Relaxed structures from a DFT study of Ru on Mo's site in free-standing monolayer 2H-MoTe2

They can include metastable forms and reference structures, such as a clean host or a free molecule. Learned potentials proposed many of the starting structures, and made any amorphous part.

A slab (Mo35RuTe72), relaxed in HSE06:
108
Lattice="21.0747 0 0 -10.5374 18.2512 0 0 0 20" pbc="T T F"
Te 3.528 2.034 8.187
Te 7.033 2.026 8.222
Te 10.543 2.029 8.21
Te 14.055 2.025 8.207
Te 17.572 2.004 8.24
Te -1.75 5.119 8.152
Te 1.748 5.08 8.19
Te 5.266 5.075 8.221
Te 8.786 5.069 8.21
Te 12.304 5.067 8.219
Te 15.824 5.07 8.222
Te -3.516 8.126 8.215
Te 0.002 8.116 8.227
Te 3.512 8.112 8.207
Te 7.028 8.109 8.215
Te 10.542 8.107 8.213
Te 14.053 8.111 8.207
Te 5.262 11.143 8.212
Te 8.78 11.144 8.207
Te -5.268 11.157 8.21
Te -1.758 11.159 8.205
Te 1.751 11.155 8.212
Te 12.297 11.153 8.225
Te -7.019 14.197 8.197
Te -3.515 14.199 8.225
Te -0.005 14.193 8.21
Te 3.497 14.183 8.206
Te 7.011 14.177 8.227
Te 10.541 14.181 8.204
Te -5.246 17.23 8.187
Te -1.75 17.237 8.207
Te 1.751 17.234 8.219
Te 5.234 17.212 8.197
Te 8.727 17.192 8.19
Te -8.803 17.268 8.3
Te -0.014 1.925 8.358
Mo 3.604 0.037 10
Mo 10.532 0.003 10
Mo 5.266 3.04 10
Mo 8.793 3.045 10
Mo 12.301 3.031 10
Mo 15.796 3.036 10
Mo 1.838 3.092 10
Mo -1.794 3.191 10
Mo -3.481 6.098 10
Mo -0.007 6.068 10
Mo 3.495 6.093 10
Mo 7.032 6.082 10
Mo 10.538 6.08 10
Mo 14.062 6.092 10
Mo -1.763 9.144 10
Mo 1.77 9.132 10
Mo 5.265 9.118 10
Mo 8.786 9.125 10
Mo 12.3 9.116 10
Mo 15.796 9.133 10
Mo 7.022 12.143 10
Mo -7.011 12.183 10
Mo -3.511 12.162 10
Mo -0.008 12.168 10
Mo 3.507 12.165 10
Mo 10.524 12.166 10
Mo -5.285 15.224 10
Mo -1.749 15.218 10
Mo 1.751 15.197 10
Mo 5.236 15.202 10
Mo 8.789 15.196 10
Mo 12.303 15.164 10
Ru 10.397 18.05 10
Mo -3.505 18.234 10
Mo 3.515 18.249 10
Mo 6.991 18.168 10
Te -0.014 1.925 11.642
Te -8.804 17.268 11.7
Te 3.528 2.034 11.813
Te 7.033 2.026 11.779
Te 10.543 2.029 11.79
Te 14.055 2.025 11.793
Te 17.573 2.004 11.76
Te -1.75 5.119 11.848
Te 1.748 5.08 11.81
Te 5.266 5.075 11.779
Te 8.786 5.069 11.791
Te 12.304 5.067 11.781
Te 15.824 5.07 11.778
Te -3.516 8.126 11.785
Te 0.002 8.116 11.773
Te 3.512 8.112 11.793
Te 7.028 8.109 11.786
Te 10.542 8.107 11.787
Te 14.053 8.111 11.794
Te 5.262 11.143 11.788
Te 8.78 11.144 11.793
Te -5.268 11.157 11.79
Te -1.758 11.159 11.795
Te 1.751 11.155 11.788
Te 12.297 11.153 11.776
Te -7.019 14.197 11.803
Te -3.515 14.199 11.776
Te -0.005 14.193 11.79
Te 3.497 14.183 11.795
Te 7.011 14.178 11.773
Te 10.541 14.182 11.797
Te -5.247 17.23 11.813
Te -1.75 17.237 11.794
Te 1.751 17.234 11.781
Te 5.234 17.212 11.804
Te 8.727 17.192 11.81

A slab (Mo35RuTe72, charge -1, net moment 1 μB), relaxed in r2SCAN+rVV10:
108
Lattice="21.2375 0 0 -10.6187 18.3922 0 0 0 20" pbc="T T F"
Te -1.754 5.152 8.147
Te 8.758 17.297 8.147
Te 7.089 2.035 8.221
Te 10.629 2.043 8.206
Te 14.17 2.038 8.199
Te 17.729 2.011 8.24
Te 3.566 2.063 8.192
Te 1.765 5.141 8.165
Te 5.301 5.123 8.22
Te 8.851 5.107 8.204
Te 12.401 5.106 8.213
Te 15.954 5.103 8.221
Te -3.542 8.188 8.21
Te 0.001 8.183 8.225
Te 3.538 8.187 8.197
Te 7.08 8.176 8.209
Te 10.623 8.172 8.209
Te 14.163 8.174 8.201
Te -5.313 11.249 8.205
Te -1.774 11.248 8.196
Te 1.76 11.244 8.203
Te 5.297 11.233 8.204
Te 8.846 11.234 8.199
Te 12.39 11.249 8.222
Te -7.082 14.324 8.189
Te -3.546 14.312 8.224
Te -0.006 14.302 8.202
Te 3.517 14.29 8.195
Te 7.053 14.28 8.221
Te 10.616 14.304 8.2
Te 5.27 17.342 8.196
Te -5.272 17.36 8.158
Te -1.756 17.368 8.197
Te 1.764 17.364 8.21
Te -8.888 17.449 8.339
Te 0.015 1.927 8.382
Mo 3.704 0.036 10
Mo 15.927 3.046 10
Mo 5.318 3.073 10
Mo 8.867 3.067 10
Mo 12.404 3.054 10
Mo -1.796 3.213 10
Mo 1.874 3.177 10
Mo -3.498 6.144 10
Mo -0.005 6.116 10
Mo 7.088 6.137 10
Mo 10.621 6.127 10
Mo 14.173 6.138 10
Mo 3.507 6.164 10
Mo -1.779 9.221 10
Mo 1.784 9.212 10
Mo 5.302 9.197 10
Mo 8.853 9.201 10
Mo 12.397 9.19 10
Mo 15.918 9.206 10
Mo 7.071 12.232 10
Mo -7.066 12.29 10
Mo -3.538 12.254 10
Mo -0.011 12.263 10
Mo 3.527 12.262 10
Mo 10.597 12.267 10
Mo -1.757 15.336 10
Mo 1.763 15.313 10
Mo 5.263 15.311 10
Mo 8.836 15.314 10
Mo 12.393 15.284 10
Mo -5.33 15.352 10
Ru 10.364 18.151 10
Mo 7.056 18.287 10
Mo -3.525 18.353 10
Mo 0 18.39 10
Mo 3.534 18.39 10
Te 0.015 1.927 11.618
Te -8.888 17.449 11.661
Te 7.09 2.035 11.779
Te 10.629 2.043 11.794
Te 14.17 2.039 11.801
Te 17.729 2.011 11.76
Te 3.566 2.063 11.809
Te 1.765 5.141 11.835
Te 5.301 5.123 11.78
Te 8.851 5.107 11.795
Te 12.401 5.106 11.786
Te 15.954 5.103 11.779
Te -3.542 8.188 11.79
Te 0 8.183 11.775
Te 3.538 8.187 11.803
Te 7.08 8.176 11.791
Te 10.623 8.172 11.791
Te 14.163 8.174 11.799
Te -5.313 11.249 11.795
Te -1.774 11.248 11.803
Te 1.76 11.244 11.796
Te 5.297 11.233 11.795
Te 8.846 11.234 11.801
Te 12.39 11.249 11.778
Te -7.082 14.324 11.811
Te -3.546 14.311 11.776
Te -0.006 14.302 11.797
Te 3.517 14.29 11.805
Te 7.053 14.28 11.779
Te 10.616 14.303 11.8
Te 5.27 17.342 11.804
Te -5.272 17.36 11.842
Te -1.756 17.368 11.802
Te 1.764 17.364 11.79
Te -1.755 5.152 11.853
Te 8.759 17.298 11.853

A slab (Mo35RuTe72, charge -1, net moment 3 μB), relaxed in r2SCAN+rVV10:
108
Lattice="21.2375 0 0 -10.6187 18.3922 0 0 0 20" pbc="T T F"
Te 1.759 5.188 8.125
Te -5.246 17.322 8.124
Te 7.064 2.026 8.212
Te 10.615 2.042 8.204
Te 14.155 2.044 8.205
Te 17.701 2.041 8.208
Te -1.759 5.14 8.183
Te 5.287 5.104 8.212
Te 8.834 5.1 8.215
Te 12.386 5.108 8.209
Te 15.938 5.11 8.219
Te -3.54 8.185 8.205
Te -0.003 8.195 8.216
Te 3.543 8.188 8.211
Te 7.076 8.171 8.205
Te 10.616 8.172 8.209
Te 14.157 8.174 8.205
Te -5.301 11.235 8.204
Te -1.761 11.245 8.199
Te 1.771 11.247 8.202
Te 5.306 11.24 8.205
Te 8.848 11.236 8.205
Te 12.394 11.247 8.219
Te -7.048 14.3 8.184
Te -3.523 14.292 8.216
Te 0.007 14.302 8.202
Te 3.529 14.299 8.2
Te 7.063 14.292 8.21
Te 10.618 14.308 8.207
Te 8.782 17.331 8.168
Te -1.757 17.366 8.211
Te 1.768 17.367 8.205
Te 5.29 17.362 8.209
Te 0.013 1.983 8.342
Te 3.492 2.016 8.263
Te -8.893 17.412 8.34
Mo 10.628 0.002 10
Mo 14.147 0 10
Mo 8.844 3.047 10.001
Mo 5.314 3.068 10
Mo 12.384 3.062 10.001
Mo 15.923 3.054 10
Mo 19.417 3.146 10
Mo 1.773 3.286 10
Mo 0.016 6.143 10
Mo 3.504 6.142 10.001
Mo 7.061 6.135 10.001
Mo 10.612 6.127 10.001
Mo 14.156 6.134 10.001
Mo -3.518 6.15 10
Mo -1.778 9.217 10.001
Mo 1.775 9.217 10.001
Mo 5.316 9.203 10.001
Mo 8.844 9.193 10.001
Mo 12.39 9.192 10
Mo 15.926 9.195 10
Mo -3.525 12.244 10
Mo -7.052 12.271 10
Mo 0.004 12.264 10.001
Mo 3.535 12.264 10.001
Mo 7.074 12.251 10
Mo 10.606 12.263 10
Mo 12.431 15.244 9.999
Mo -5.29 15.335 10
Mo -1.749 15.32 10.001
Mo 1.77 15.322 10.001
Mo 5.286 15.314 10
Mo 8.827 15.325 9.999
Mo -6.886 18.285 9.999
Ru 10.396 18.26 9.999
Mo -3.548 18.356 10
Mo 7.066 18.371 9.999
Te 0.013 1.982 11.656
Te 3.492 2.016 11.736
Te -8.894 17.412 11.658
Te 7.064 2.026 11.788
Te 10.615 2.042 11.797
Te 14.155 2.044 11.796
Te 17.701 2.04 11.791
Te -1.759 5.14 11.817
Te 5.287 5.104 11.789
Te 8.834 5.1 11.787
Te 12.386 5.108 11.792
Te 15.938 5.11 11.782
Te -3.54 8.184 11.796
Te -0.003 8.195 11.785
Te 3.543 8.187 11.791
Te 7.076 8.172 11.797
Te 10.616 8.172 11.792
Te 14.157 8.174 11.795
Te -5.301 11.235 11.796
Te -1.761 11.245 11.803
Te 1.771 11.247 11.8
Te 5.306 11.24 11.796
Te 8.848 11.236 11.796
Te 12.394 11.248 11.781
Te -7.048 14.3 11.815
Te -3.524 14.292 11.785
Te 0.007 14.303 11.8
Te 3.529 14.299 11.801
Te 7.063 14.293 11.79
Te 10.618 14.308 11.792
Te 8.783 17.332 11.83
Te -1.757 17.367 11.79
Te 1.769 17.367 11.796
Te 5.291 17.362 11.79
Te 1.759 5.188 11.876
Te -5.246 17.322 11.875

A slab (Mo35RuTe72, charge -1, net moment 3 μB), relaxed in HSE06:
108
Lattice="21.0747 0 0 -10.5374 18.2512 0 0 0 20" pbc="T T F"
Te 1.753 5.156 8.123
Te -5.204 17.178 8.126
Te 7.012 2.006 8.22
Te 10.533 2.027 8.212
Te 14.039 2.03 8.21
Te 17.554 2.034 8.203
Te -1.743 5.08 8.205
Te 5.251 5.07 8.219
Te 8.767 5.063 8.222
Te 12.287 5.072 8.213
Te 15.811 5.07 8.229
Te -3.508 8.112 8.208
Te -0.001 8.127 8.223
Te 3.519 8.127 8.217
Te 7.026 8.114 8.208
Te 10.537 8.117 8.22
Te 14.049 8.111 8.21
Te -5.252 11.137 8.214
Te -1.743 11.151 8.204
Te 1.759 11.157 8.206
Te 5.267 11.155 8.216
Te 8.782 11.158 8.208
Te 12.304 11.17 8.227
Te -6.962 14.171 8.16
Te -3.488 14.176 8.225
Te 0.01 14.188 8.209
Te 3.498 14.189 8.205
Te 6.99 14.178 8.2
Te 10.53 14.225 8.247
Te -1.743 17.23 8.216
Te 1.75 17.233 8.208
Te 5.245 17.233 8.229
Te 8.696 17.204 8.166
Te 0.028 1.978 8.338
Te 3.473 2 8.277
Te -8.856 17.282 8.381
Mo 10.546 0 10
Mo 14.024 0.005 10
Mo 17.552 0.007 10
Mo 8.776 3.023 10
Mo 12.288 3.045 10
Mo 15.797 3.026 10
Mo 5.284 3.051 10
Mo 19.268 3.08 10
Mo 1.766 3.281 10
Mo -3.491 6.097 10
Mo 0.023 6.092 10
Mo 3.481 6.098 10
Mo 7.01 6.095 10
Mo 10.532 6.082 10
Mo 14.041 6.089 10
Mo -1.763 9.139 10
Mo 1.763 9.145 10
Mo 5.28 9.131 10
Mo 8.773 9.132 10
Mo 12.303 9.129 10
Mo 15.81 9.11 10
Mo -3.489 12.142 10
Mo -6.985 12.178 10
Mo 0.007 12.163 10
Mo 3.503 12.171 10
Mo 7.025 12.168 10
Mo 10.523 12.162 10
Mo -8.658 15.095 10
Mo -5.247 15.202 10
Mo -1.729 15.201 10
Mo 1.756 15.205 10
Mo 5.245 15.182 10
Mo 8.688 15.236 10
Mo -6.816 18.138 10
Mo -3.519 18.208 10
Ru 10.246 18.165 10
Te -8.856 17.282 11.62
Te 0.028 1.978 11.663
Te 3.473 2.001 11.723
Te 7.012 2.006 11.78
Te 10.533 2.027 11.788
Te 14.039 2.03 11.79
Te 17.554 2.034 11.797
Te -1.743 5.08 11.795
Te 5.251 5.07 11.781
Te 8.767 5.063 11.778
Te 12.287 5.072 11.786
Te 15.811 5.07 11.771
Te -3.508 8.112 11.791
Te -0.001 8.127 11.776
Te 3.519 8.127 11.783
Te 7.026 8.114 11.792
Te 10.537 8.117 11.78
Te 14.049 8.111 11.79
Te -5.252 11.137 11.786
Te -1.742 11.151 11.796
Te 1.759 11.157 11.794
Te 5.267 11.155 11.783
Te 8.782 11.158 11.792
Te 12.304 11.17 11.773
Te -6.962 14.171 11.84
Te -3.487 14.176 11.776
Te 0.01 14.188 11.791
Te 3.498 14.188 11.795
Te 6.99 14.178 11.8
Te 10.529 14.225 11.753
Te -1.743 17.23 11.784
Te 1.75 17.233 11.791
Te 5.244 17.233 11.771
Te 8.696 17.204 11.834
Te 1.753 5.156 11.877
Te -5.204 17.178 11.874

A slab (Mo35RuTe72, charge -1, net moment 1 μB), relaxed in HSE06:
108
Lattice="21.0747 0 0 -10.5374 18.2512 0 0 0 20" pbc="T T F"
Te 1.752 5.162 8.122
Te -5.206 17.178 8.126
Te 7.009 2.007 8.221
Te 10.531 2.03 8.212
Te 14.037 2.033 8.21
Te 17.551 2.037 8.202
Te -1.743 5.077 8.21
Te 5.249 5.072 8.219
Te 8.765 5.065 8.223
Te 12.285 5.075 8.214
Te 15.809 5.072 8.228
Te -3.508 8.111 8.209
Te -0.003 8.13 8.222
Te 3.518 8.13 8.217
Te 7.024 8.116 8.208
Te 10.535 8.12 8.221
Te 14.047 8.113 8.21
Te -5.252 11.136 8.214
Te -1.744 11.152 8.203
Te 1.757 11.159 8.206
Te 5.265 11.157 8.217
Te 8.78 11.161 8.208
Te 12.302 11.173 8.227
Te -6.958 14.168 8.154
Te -3.488 14.177 8.226
Te 0.008 14.19 8.208
Te 3.495 14.191 8.205
Te 6.985 14.179 8.197
Te -1.744 17.233 8.216
Te 1.748 17.235 8.209
Te 5.242 17.234 8.229
Te 8.696 17.209 8.169
Te 0.029 1.984 8.332
Te 3.47 2.003 8.277
Te 10.525 14.231 8.25
Te -8.865 17.28 8.389
Mo 10.544 0.003 10
Mo 14.022 0.008 10
Mo 17.55 0.011 10
Mo 8.774 3.025 10
Mo 12.286 3.047 10
Mo 15.796 3.028 10
Mo 5.281 3.053 10.001
Mo 19.271 3.069 10
Mo 1.763 3.287 10
Mo -3.493 6.095 10
Mo 0.023 6.096 10
Mo 3.479 6.101 10
Mo 7.008 6.098 10.001
Mo 10.529 6.084 10
Mo 14.039 6.091 10
Mo -1.764 9.14 10
Mo 1.761 9.147 10
Mo 5.279 9.133 10
Mo 8.77 9.135 10
Mo 12.302 9.132 10
Mo 15.809 9.109 10
Mo -3.489 12.141 10
Mo -6.984 12.179 10
Mo 0.006 12.165 10
Mo 3.501 12.173 10
Mo 7.023 12.172 10
Mo 10.52 12.164 10
Mo -8.647 15.084 10
Mo -5.252 15.201 10
Mo -1.73 15.204 10
Mo 1.754 15.207 10
Mo 5.243 15.182 9.999
Mo 8.675 15.244 10
Mo -6.813 18.141 10
Mo -3.52 18.208 10
Ru 10.236 18.185 9.999
Te -8.864 17.28 11.611
Te 0.029 1.984 11.668
Te 3.47 2.003 11.724
Te 10.524 14.232 11.749
Te 7.01 2.007 11.78
Te 10.531 2.029 11.788
Te 14.037 2.032 11.79
Te 17.551 2.036 11.798
Te -1.743 5.077 11.79
Te 5.249 5.072 11.781
Te 8.765 5.065 11.778
Te 12.285 5.075 11.787
Te 15.809 5.072 11.772
Te -3.508 8.111 11.791
Te -0.003 8.13 11.777
Te 3.518 8.13 11.783
Te 7.024 8.116 11.792
Te 10.535 8.12 11.78
Te 14.047 8.113 11.791
Te -5.252 11.136 11.786
Te -1.744 11.152 11.797
Te 1.757 11.159 11.794
Te 5.265 11.158 11.783
Te 8.78 11.161 11.792
Te 12.302 11.174 11.773
Te -6.958 14.168 11.846
Te -3.488 14.177 11.773
Te 0.008 14.19 11.791
Te 3.496 14.191 11.795
Te 6.986 14.18 11.802
Te -1.743 17.232 11.784
Te 1.748 17.235 11.791
Te 5.242 17.235 11.77
Te 8.695 17.209 11.831
Te 1.751 5.162 11.878
Te -5.205 17.177 11.875

A slab (Mo35RuTe72, charge -2, net moment 2 μB), relaxed in r2SCAN+rVV10:
108
Lattice="21.2375 0 0 -10.6187 18.3922 0 0 0 20" pbc="T T F"
Te 1.761 5.19 8.118
Te -5.248 17.318 8.121
Te 7.063 2.01 8.226
Te 10.614 2.038 8.209
Te 14.156 2.042 8.203
Te 17.707 2.038 8.208
Te -1.752 5.124 8.183
Te 5.276 5.111 8.226
Te 8.829 5.098 8.211
Te 12.384 5.107 8.212
Te 15.942 5.105 8.223
Te -3.535 8.177 8.207
Te 0.002 8.189 8.224
Te 3.541 8.199 8.203
Te 7.075 8.175 8.208
Te 10.615 8.175 8.214
Te 14.158 8.174 8.205
Te -5.299 11.234 8.208
Te -1.759 11.242 8.196
Te 1.771 11.25 8.2
Te 5.304 11.243 8.206
Te 8.849 11.244 8.203
Te 12.395 11.257 8.222
Te -7.04 14.3 8.167
Te -3.521 14.295 8.225
Te 0.011 14.297 8.2
Te 3.527 14.298 8.197
Te 7.053 14.289 8.206
Te 10.617 14.33 8.222
Te 8.762 17.326 8.152
Te -1.749 17.356 8.202
Te 1.768 17.363 8.204
Te 5.285 17.361 8.215
Te 3.509 2.025 8.255
Te 0.048 1.979 8.363
Te -8.896 17.44 8.378
Mo 14.14 0.001 10
Mo 15.925 3.047 10
Mo 5.302 3.061 10
Mo 8.848 3.052 10
Mo 12.39 3.059 10
Mo 19.422 3.136 10
Mo 1.824 3.302 10
Mo -3.509 6.141 10
Mo 0.021 6.129 10
Mo 7.069 6.139 10
Mo 10.606 6.124 10
Mo 14.157 6.135 10
Mo 3.473 6.173 10
Mo -1.776 9.218 10
Mo 1.784 9.226 10
Mo 5.309 9.21 10
Mo 8.843 9.205 10
Mo 12.395 9.197 10
Mo 15.928 9.19 10
Mo -3.519 12.24 10
Mo -7.048 12.281 10
Mo 0.005 12.261 10
Mo 3.532 12.268 10
Mo 7.073 12.254 10
Mo 10.603 12.268 10
Mo -8.77 15.233 10
Mo -5.3 15.337 10
Mo -1.734 15.322 10
Mo 1.772 15.318 10
Mo 5.281 15.307 10
Mo 8.793 15.342 10
Mo -6.85 18.321 10
Mo -3.536 18.309 10
Ru 10.328 18.254 10
Mo 0.01 18.383 10
Mo 7.066 18.369 10
Te 0.048 1.979 11.637
Te -8.896 17.44 11.622
Te 3.509 2.025 11.745
Te 7.063 2.011 11.774
Te 10.614 2.038 11.791
Te 14.156 2.042 11.797
Te 17.707 2.038 11.793
Te -1.752 5.125 11.817
Te 5.276 5.111 11.774
Te 8.829 5.098 11.789
Te 12.384 5.107 11.788
Te 15.941 5.106 11.777
Te -3.535 8.177 11.793
Te 0.002 8.189 11.776
Te 3.541 8.199 11.797
Te 7.075 8.175 11.792
Te 10.615 8.175 11.786
Te 14.158 8.174 11.795
Te -5.299 11.234 11.792
Te -1.759 11.242 11.804
Te 1.771 11.25 11.8
Te 5.304 11.243 11.794
Te 8.849 11.244 11.797
Te 12.395 11.257 11.778
Te -7.04 14.3 11.833
Te -3.521 14.295 11.775
Te 0.011 14.297 11.8
Te 3.527 14.298 11.803
Te 7.053 14.289 11.794
Te 10.617 14.33 11.778
Te 8.763 17.326 11.848
Te -1.749 17.356 11.797
Te 1.768 17.363 11.796
Te 5.285 17.361 11.785
Te 1.761 5.19 11.882
Te -5.248 17.318 11.879

A slab (Mo35RuTe72, charge -2, net moment 2 μB), relaxed in r2SCAN+rVV10:
108
Lattice="21.2375 0 0 -10.6187 18.3922 0 0 0 20" pbc="T T F"
Te -1.752 5.172 8.139
Te -7.02 14.291 8.14
Te 8.738 17.307 8.138
Te 3.548 2.048 8.2
Te 7.08 2.028 8.225
Te 10.624 2.045 8.209
Te 14.169 2.041 8.198
Te 1.764 5.148 8.163
Te 5.296 5.118 8.224
Te 8.848 5.108 8.206
Te 12.4 5.109 8.216
Te 15.955 5.106 8.224
Te -3.535 8.189 8.207
Te 0.007 8.19 8.223
Te 3.541 8.187 8.196
Te 7.083 8.178 8.21
Te 10.625 8.183 8.215
Te 14.166 8.178 8.201
Te -5.295 11.238 8.206
Te -1.763 11.244 8.193
Te 1.762 11.243 8.2
Te 5.298 11.233 8.212
Te 8.852 11.249 8.198
Te 12.401 11.264 8.225
Te -3.525 14.305 8.224
Te -0.001 14.298 8.2
Te 3.509 14.287 8.193
Te 7.027 14.275 8.2
Te 10.616 14.347 8.249
Te -5.281 17.346 8.161
Te 5.256 17.339 8.198
Te -1.76 17.366 8.197
Te 1.758 17.364 8.213
Te 17.737 2.019 8.253
Te 0.008 1.955 8.375
Te -8.927 17.424 8.378
Mo 3.695 0.018 10
Mo 14.142 0.003 10
Mo 5.308 3.066 10
Mo 8.86 3.068 10
Mo 12.403 3.055 10
Mo 15.92 3.051 10
Mo 1.863 3.192 10
Mo -1.788 3.252 10
Mo 0 6.13 9.999
Mo 7.087 6.138 10
Mo 10.618 6.13 10
Mo 14.173 6.144 10
Mo -3.494 6.153 10
Mo 3.502 6.167 10
Mo -5.308 9.198 10
Mo -1.773 9.223 9.999
Mo 1.79 9.217 9.999
Mo 5.303 9.192 10
Mo 8.85 9.213 10
Mo 12.407 9.201 10
Mo -3.52 12.246 10
Mo 7.072 12.244 10
Mo -7.036 12.292 10
Mo -0.006 12.259 9.999
Mo 3.519 12.262 9.999
Mo 10.602 12.261 10
Mo -8.702 15.217 9.999
Mo -5.315 15.328 10
Mo -1.743 15.334 9.999
Mo 1.76 15.309 10
Mo 5.253 15.294 10
Mo 8.74 15.346 10
Ru 10.291 18.205 9.999
Mo -3.53 18.341 10
Mo 7.038 18.283 10
Mo -0.008 18.39 10
Te 0.007 1.956 11.623
Te -8.927 17.423 11.621
Te 17.737 2.018 11.748
Te 10.616 14.347 11.75
Te 3.547 2.049 11.8
Te 7.079 2.028 11.775
Te 10.624 2.044 11.791
Te 14.169 2.041 11.802
Te 1.764 5.149 11.836
Te 5.296 5.118 11.775
Te 8.848 5.108 11.794
Te 12.4 5.109 11.784
Te 15.955 5.107 11.776
Te -3.534 8.189 11.793
Te 0.007 8.189 11.776
Te 3.541 8.187 11.803
Te 7.083 8.178 11.79
Te 10.625 8.183 11.785
Te 14.166 8.179 11.799
Te -5.295 11.238 11.793
Te -1.763 11.244 11.806
Te 1.762 11.243 11.798
Te 5.297 11.233 11.788
Te 8.852 11.249 11.801
Te 12.401 11.264 11.775
Te -3.525 14.305 11.775
Te -0.001 14.298 11.799
Te 3.509 14.287 11.806
Te 7.028 14.275 11.799
Te -5.281 17.345 11.838
Te 5.256 17.339 11.801
Te -1.76 17.365 11.802
Te 1.758 17.364 11.787
Te -1.752 5.172 11.86
Te -7.021 14.291 11.86
Te 8.737 17.306 11.862

A slab (Mo35RuTe72, charge -2, net moment 2 μB), relaxed in r2SCAN+rVV10:
108
Lattice="21.2375 0 0 -10.6187 18.3922 0 0 0 20" pbc="T T F"
Te -1.755 5.191 8.119
Te 5.25 17.324 8.12
Te 3.528 2.037 8.213
Te 7.081 2.045 8.202
Te 10.625 2.042 8.208
Te 14.177 2.016 8.225
Te 1.756 5.138 8.175
Te 5.296 5.109 8.222
Te 8.855 5.109 8.211
Te 12.412 5.101 8.21
Te 15.967 5.115 8.226
Te -3.535 8.202 8.202
Te 0.002 8.195 8.224
Te 3.54 8.185 8.206
Te 7.082 8.178 8.204
Te 10.626 8.176 8.212
Te 14.168 8.177 8.207
Te -5.299 11.246 8.204
Te 1.765 11.249 8.196
Te 5.306 11.242 8.207
Te 12.393 11.244 8.202
Te -1.766 11.255 8.199
Te 8.848 11.258 8.221
Te -7.054 14.292 8.21
Te -3.524 14.301 8.196
Te -0.006 14.303 8.2
Te 3.528 14.302 8.223
Te 7.054 14.311 8.176
Te 10.622 14.325 8.214
Te -8.762 17.325 8.152
Te -5.281 17.362 8.211
Te -1.765 17.367 8.203
Te 1.753 17.361 8.202
Te 17.731 2.029 8.254
Te -0.039 1.975 8.375
Te 8.892 17.447 8.371
Mo 7.098 0.002 9.999
Mo 5.315 3.05 9.999
Mo 8.848 3.062 9.999
Mo 12.392 3.056 9.999
Mo 15.939 3.064 10
Mo 1.818 3.162 10.001
Mo -1.822 3.304 10.001
Mo -0.015 6.134 10
Mo 3.511 6.149 9.999
Mo 7.081 6.138 9.999
Mo 10.634 6.126 9.999
Mo 14.173 6.141 9.999
Mo -3.467 6.177 9.999
Mo -5.304 9.213 9.999
Mo -1.78 9.232 9.999
Mo 1.782 9.225 9.999
Mo 5.315 9.198 9.999
Mo 8.848 9.199 9.999
Mo 12.397 9.205 9.999
Mo 3.526 12.247 9.999
Mo -7.068 12.252 9.999
Mo -3.528 12.271 9.999
Mo 0 12.267 9.999
Mo 7.056 12.285 9.999
Mo 10.639 12.271 9.999
Mo 8.796 15.247 10.001
Mo -8.807 15.336 10
Mo -5.277 15.312 9.999
Mo -1.769 15.322 9.999
Mo 1.74 15.326 9.999
Mo 5.304 15.345 10
Ru -10.337 18.232 10.003
Mo 3.54 18.315 10
Mo 6.853 18.325 10.001
Mo -7.062 18.357 10
Mo -0.008 18.386 9.999
Te -0.039 1.977 11.628
Te 8.891 17.446 11.632
Te 17.731 2.03 11.747
Te 3.529 2.037 11.787
Te 7.081 2.045 11.796
Te 10.625 2.042 11.79
Te 14.177 2.016 11.774
Te 1.756 5.139 11.825
Te 5.296 5.109 11.776
Te 8.855 5.109 11.786
Te 12.412 5.101 11.788
Te 15.966 5.115 11.773
Te -3.536 8.203 11.796
Te 0.002 8.196 11.774
Te 3.54 8.186 11.793
Te 7.083 8.177 11.794
Te 10.626 8.176 11.786
Te 14.168 8.177 11.79
Te -5.299 11.246 11.794
Te 1.764 11.249 11.803
Te 5.305 11.242 11.792
Te 12.394 11.244 11.795
Te -1.766 11.255 11.799
Te 8.848 11.258 11.777
Te -7.053 14.291 11.789
Te -3.524 14.301 11.801
Te -0.006 14.303 11.798
Te 3.527 14.301 11.775
Te 7.053 14.31 11.824
Te 10.623 14.324 11.786
Te -8.759 17.324 11.85
Te -5.28 17.361 11.788
Te -1.765 17.366 11.795
Te 1.752 17.361 11.796
Te -1.755 5.193 11.881
Te 5.249 17.324 11.881
